Relaxed surfaces of Re2C (P63/mmc)

Miller indices refer to the conventional cell with roughly a = 2.8 Å, c = 9.9 Å. A slab's termination, or an adsorbate's site, needn't be the most stable one. Unless it was free, the lattice is the bulk crystal's, which may come from another functional.

A (0001) slab (8 C and 16 Re atoms), relaxed in r2SCAN:
24
Lattice="2.8459 0 0 0 4.9292 0 0 0 34.216" pbc="T T F"
C 1.423 0.72 7.603
Re 0 1.679 8.612
Re 1.423 4.067 8.7
Re 1.423 0.808 10.781
Re 0 3.315 10.802
C 0 1.653 12.173
C 1.423 4.119 12.19
Re 1.423 0.833 13.575
Re 0 3.299 13.586
Re 0 1.655 15.713
Re 1.423 4.121 15.712
C 1.423 0.835 17.098
C 0 3.3 17.118
Re 0 1.657 18.504
Re 1.423 4.12 18.503
Re 1.423 0.835 20.63
Re 0 3.298 20.641
C 0 1.655 22.026
C 1.423 4.117 22.043
Re 1.423 0.85 23.414
Re 0 3.273 23.435
Re 0 1.602 25.516
Re 1.423 4.144 25.604
C 0 3.185 26.613

A (0001) slab (4 C and 8 Re atoms), relaxed in r2SCAN:
12
Lattice="2.8459 0 0 -1.4229 2.4646 0 0 0 32.0822" pbc="T T F"
Re 0 1.643 7.313
C 1.423 0.822 8.609
Re 0 1.643 10.074
Re 1.423 0.822 12.185
C 0 1.643 13.583
Re 1.423 0.822 14.969
Re 0 1.643 17.113
C 1.423 0.822 18.499
Re 0 1.643 19.898
Re 1.423 0.822 22.008
C 0 1.643 23.473
Re 1.423 0.822 24.769

A (10-10) slab (10 C and 20 Re atoms), relaxed in r2SCAN:
30
Lattice="2.8459 0 0 0 9.848 0 0 0 25.2" pbc="T T F"
C 1.423 2.462 7.45
Re 1.423 5.981 7.383
Re 1.423 8.791 7.383
C 0 7.386 7.956
Re 0 1.094 8.071
Re 0 3.83 8.071
Re 0 5.997 9.699
Re 0 8.775 9.699
C 0 2.462 9.766
Re 1.423 1.066 10.547
Re 1.423 3.858 10.547
C 1.423 7.386 10.541
C 1.423 2.462 12.197
Re 1.423 5.989 12.195
Re 1.423 8.783 12.195
Re 0 1.065 13.005
Re 0 3.859 13.005
C 0 7.386 13.003
C 0 2.462 14.659
Re 0 5.99 14.653
Re 0 8.782 14.653
C 1.423 7.386 15.434
Re 1.423 1.073 15.501
Re 1.423 3.851 15.501
Re 1.423 6.018 17.129
Re 1.423 8.754 17.129
C 1.423 2.462 17.244
Re 0 1.057 17.817
Re 0 3.867 17.817
C 0 7.386 17.75

A (10-11) slab (10 C and 20 Re atoms), relaxed in r2SCAN:
30
Lattice="2.8459 0 0 1.4229 10.1517 0 0 0 26.0759" pbc="T T F"
C 1.423 2.054 7.47
Re 2.846 0.68 7.817
Re 1.423 5.576 8.218
Re 2.846 3.359 8.382
Re 1.423 8.357 8.822
C 2.846 6.821 9.115
C 2.846 1.537 9.691
Re 1.423 0.025 10.158
Re 2.846 5.02 10.471
Re 1.423 2.75 10.774
Re 2.846 7.721 11.157
C 1.423 6.178 11.619
C 1.423 0.995 12.073
Re 1.423 9.594 12.52
Re 1.423 4.409 12.89
Re 2.846 2.153 13.186
Re 1.423 7.119 13.556
C 2.846 5.567 14.003
C 2.846 0.384 14.457
Re 2.846 8.992 14.919
Re 2.846 3.811 15.302
Re 1.423 1.541 15.605
Re 2.845 6.537 15.918
C 1.423 5.025 16.385
C 2.845 9.892 16.96
Re 1.422 8.356 17.254
Re 1.423 3.203 17.694
Re 2.846 0.985 17.858
Re 1.423 5.881 18.259
C 2.846 4.507 18.606

A (20-21) slab (18 C and 36 Re atoms), relaxed in r2SCAN:
54
Lattice="2.8459 0 0 1.4229 19.8496 0 0 0 25.7287" pbc="T T F"
C 1.423 2.204 7.485
Re 1.423 5.776 7.821
Re 2.846 0.89 8.008
Re 2.846 3.607 8.234
Re 1.423 8.607 8.152
C 2.846 7.144 8.499
C 1.423 12.104 8.675
Re 1.424 15.621 9.038
Re 2.846 10.668 9.115
Re 1.422 18.421 9.313
Re 2.846 13.385 9.461
C 2.846 1.975 9.763
C 2.846 16.933 9.81
Re 2.846 5.532 10.106
Re 1.423 0.531 10.414
Re 2.846 8.3 10.436
Re 1.423 3.309 10.687
C 2.846 11.803 10.962
C 1.423 6.82 11.102
Re 2.846 15.317 11.343
Re 1.423 10.321 11.554
Re 2.846 18.075 11.714
Re 1.422 13.095 11.909
C 1.423 1.732 12.192
C 1.423 16.59 12.351
Re 1.424 5.222 12.582
Re 2.846 0.246 12.823
Re 1.423 7.996 12.906
Re 2.845 3.02 13.147
C 1.423 11.501 13.378
C 2.846 6.51 13.537
Re 1.423 14.996 13.82
Re 2.846 10.016 14.015
Re 1.423 17.77 14.175
Re 2.846 12.774 14.385
C 2.846 1.421 14.627
C 2.846 16.288 14.767
Re 2.846 4.933 15.042
Re 2.846 7.711 15.315
Re 2.846 19.791 15.293
Re 1.423 2.71 15.623
C 2.846 11.158 15.918
C 1.423 6.267 15.966
Re 2.846 14.706 16.268
Re 1.423 9.671 16.415
Re 2.846 17.423 16.614
Re 1.422 12.47 16.691
C 1.423 15.988 17.054
C 1.423 1.098 17.23
Re 1.423 4.634 17.495
Re 1.423 19.484 17.577
Re 1.423 7.352 17.72
Re 2.846 2.466 17.908
C 2.846 6.038 18.244

A (10-12) slab (10 C and 20 Re atoms), relaxed in r2SCAN with the first 10 atoms held:
30
Lattice="2.8459 0 0 0 11.0127 0 0 0 24.9153" pbc="T T F"
Re 0 6.382 10.933
C 1.423 4.766 11.043
Re 0 0.507 11.668
Re 1.423 2.783 11.888
C 0 9.537 12.513
Re 1.423 7.922 12.623
Re 1.423 5.278 13.137
C 0 3.663 13.247
Re 1.423 10.417 13.872
Re 0 1.68 14.092
Re 0 2.705 7.393
Re 1.423 4.857 7.569
C 0 0.731 8.073
Re 1.423 10.161 8.292
C 0 5.939 8.694
Re 1.423 7.485 8.76
Re 1.423 1.6 9.495
Re 0 3.878 9.668
C 1.423 10.605 10.286
Re 0 9.015 10.427
C 1.423 8.457 14.722
Re 0 6.827 14.819
Re 0 4.219 15.303
C 1.423 2.636 15.439
Re 0 9.29 16.062
Re 1.423 0.533 16.292
Re 1.423 5.778 16.942
C 0 7.303 16.86
Re 1.423 3.02 17.449
C 0 1.614 17.482

A (10-13) slab (12 C and 24 Re atoms), relaxed in r2SCAN:
36
Lattice="2.8459 0 0 1.4229 12.3147 0 0 0 24.9988" pbc="T T F"
Re 2.846 2.109 7.398
C 1.423 6.408 7.463
Re 2.846 10.753 7.614
C 2.846 0.023 7.66
Re 2.846 7.927 7.653
Re 1.424 4.291 7.887
Re 1.423 0.621 9.249
C 2.846 4.916 9.364
Re 1.423 9.204 9.523
Re 1.423 6.524 9.557
C 2.846 10.807 9.652
Re 2.846 2.82 9.823
Re 1.423 11.46 11.198
C 1.423 3.452 11.365
Re 2.846 5.03 11.523
Re 2.846 7.755 11.501
C 1.423 9.352 11.67
Re 1.423 1.328 11.825
Re 2.846 9.983 13.174
C 2.846 1.959 13.329
Re 1.423 3.556 13.498
Re 1.423 6.281 13.476
C 2.846 7.859 13.634
Re 1.423 12.166 13.8
Re 1.423 8.492 15.176
C 1.423 0.504 15.347
Re 2.846 4.788 15.441
Re 2.846 2.107 15.476
C 1.423 6.396 15.635
Re 2.846 10.69 15.75
Re 2.845 7.021 17.112
Re 1.422 3.384 17.346
C 1.423 11.288 17.339
Re 1.423 0.558 17.384
C 2.846 4.903 17.536
Re 1.423 9.202 17.601

A (20-23) slab (18 C and 36 Re atoms), relaxed in r2SCAN:
54
Lattice="2.8459 0 0 1.4229 21.0381 0 0 0 24.1149" pbc="T T F"
Re 1.424 7.819 7.366
C 2.846 1 7.541
Re 2.846 15.282 7.53
C 2.846 6.342 7.608
Re 1.423 13.127 7.571
Re 2.846 20.627 7.741
C 1.423 11.251 8.46
C 1.423 16.464 8.543
Re 2.846 18.02 8.454
Re 1.423 2.196 8.592
Re 2.846 4.46 8.613
Re 2.846 9.665 8.763
Re 2.846 7.08 9.56
C 1.423 0.222 9.689
Re 1.423 14.524 9.72
C 1.423 5.469 9.837
Re 2.846 12.235 9.781
Re 1.423 19.701 9.979
Re 1.423 17.135 10.698
C 2.846 10.366 10.799
Re 2.846 1.312 10.898
Re 1.423 3.589 10.867
C 2.846 15.567 10.999
Re 1.423 8.8 11.059
Re 1.423 6.204 11.863
Re 2.846 13.666 12.04
C 1.423 20.438 11.981
C 2.846 4.623 12.134
Re 1.423 11.395 12.075
Re 2.846 18.857 12.252
C 1.423 9.494 13.116
Re 2.846 16.261 13.056
Re 1.423 0.433 13.247
Re 2.846 2.711 13.216
C 1.423 14.694 13.316
Re 2.846 7.926 13.417
Re 2.846 5.359 14.136
Re 1.423 12.826 14.333
C 2.846 19.592 14.278
C 1.423 3.8 14.426
Re 2.846 10.537 14.395
Re 1.423 17.98 14.555
Re 1.423 15.395 15.352
Re 1.423 1.826 15.523
Re 1.423 20.601 15.502
C 2.846 8.597 15.572
Re 1.423 7.04 15.66
C 2.846 13.81 15.655
Re 1.423 4.434 16.374
Re 2.846 11.934 16.544
C 1.423 18.718 16.507
C 2.846 3.023 16.574
Re 1.423 9.778 16.585
Re 2.845 17.242 16.749
